Relaxed structures from a DFT study of Be on W's site in W (Im-3m)

They can include metastable forms and reference structures, such as a clean host or a free molecule. Learned potentials proposed many of the starting structures, and made any amorphous part.

A periodic cell (BeW127), relaxed in PBEsol:
128
Lattice="0 12.6175 0 12.6175 0 0 0 0 -12.6175" pbc="T T T"
W 0 0 -12.574
W 3.151 0 -12.615
W 9.468 0 -12.615
W 9.468 3.15 -12.615
W 0 3.15 -12.616
W 3.15 3.15 -12.615
W 0.001 9.467 -12.616
W 3.151 9.468 -12.615
W 9.468 9.468 -12.615
W 1.576 1.576 -11.041
W 4.733 1.575 -11.04
W 7.886 1.575 -11.04
W 11.042 1.576 -11.041
W 1.575 4.732 -11.039
W 4.73 4.729 -11.041
W 7.889 4.73 -11.041
W 11.043 4.733 -11.04
W 1.575 7.885 -11.04
W 4.73 7.888 -11.041
W 7.889 7.889 -11.041
W 11.043 7.885 -11.04
W 1.577 11.042 -11.042
W 4.733 11.043 -11.04
W 7.886 11.043 -11.04
W 11.042 11.041 -11.041
Be 0.002 0.004 -9.462
W 3.109 0 -9.465
W 6.309 0 -9.465
W 9.51 0 -9.465
W 0 3.109 -9.465
W 3.151 3.151 -9.465
W 6.309 3.153 -9.465
W 9.467 3.151 -9.465
W 0.001 6.309 -9.465
W 3.153 6.309 -9.465
W 6.309 6.309 -9.465
W 9.466 6.309 -9.465
W 0.001 9.508 -9.466
W 3.151 9.467 -9.465
W 6.309 9.465 -9.465
W 9.468 9.467 -9.465
W 1.577 1.577 -7.888
W 4.733 1.575 -7.89
W 7.886 1.575 -7.89
W 11.042 1.577 -7.889
W 1.575 4.733 -7.89
W 4.73 4.73 -7.888
W 7.889 4.73 -7.889
W 11.043 4.733 -7.89
W 1.575 7.885 -7.89
W 4.73 7.889 -7.889
W 7.889 7.889 -7.889
W 11.043 7.886 -7.89
W 1.577 11.042 -7.89
W 4.733 11.043 -7.891
W 7.886 11.043 -7.89
W 11.042 11.042 -7.889
W 0.001 0 -6.357
W 3.151 0 -6.315
W 6.309 0 -6.312
W 9.468 0 -6.315
W 0.001 3.151 -6.314
W 3.151 3.151 -6.315
W 6.309 3.154 -6.312
W 9.468 3.151 -6.315
W 0 6.309 -6.312
W 3.154 6.309 -6.312
W 6.309 6.309 -6.306
W 9.464 6.309 -6.312
W 0.001 9.467 -6.315
W 3.15 9.468 -6.316
W 6.309 9.464 -6.312
W 9.468 9.468 -6.315
W 1.575 1.575 -4.732
W 4.73 1.577 -4.736
W 7.889 1.577 -4.736
W 11.043 1.575 -4.733
W 1.577 4.73 -4.736
W 4.733 4.732 -4.733
W 7.886 4.732 -4.733
W 11.042 4.73 -4.736
W 1.577 7.889 -4.736
W 4.732 7.886 -4.733
W 7.886 7.886 -4.733
W 11.042 7.889 -4.736
W 1.576 11.043 -4.733
W 4.73 11.041 -4.736
W 7.889 11.042 -4.736
W 11.044 11.043 -4.733
W 0.001 0 -3.156
W 3.153 0 -3.156
W 6.31 0 -3.156
W 9.466 0 -3.156
W 0.001 3.153 -3.156
W 3.154 3.154 -3.156
W 6.309 3.159 -3.156
W 9.465 3.154 -3.156
W 0.001 6.309 -3.156
W 3.159 6.309 -3.156
W 6.309 6.309 -3.156
W 9.46 6.309 -3.156
W 0 9.465 -3.157
W 3.154 9.464 -3.156
W 6.309 9.459 -3.156
W 9.464 9.464 -3.156
W 1.575 1.575 -1.58
W 4.73 1.577 -1.577
W 7.889 1.577 -1.577
W 11.043 1.575 -1.58
W 1.577 4.73 -1.577
W 4.732 4.732 -1.579
W 7.886 4.732 -1.579
W 11.041 4.73 -1.577
W 1.577 7.889 -1.577
W 4.733 7.886 -1.58
W 7.886 7.886 -1.579
W 11.042 7.889 -1.577
W 1.575 11.043 -1.58
W 4.73 11.042 -1.577
W 7.889 11.042 -1.577
W 11.043 11.043 -1.58
W 6.309 0 0
W 6.309 3.154 -0.001
W 0 6.309 0
W 3.154 6.309 -0.001
W 6.309 6.309 -0.006
W 9.464 6.309 -0.001
W 6.309 9.464 -0.001
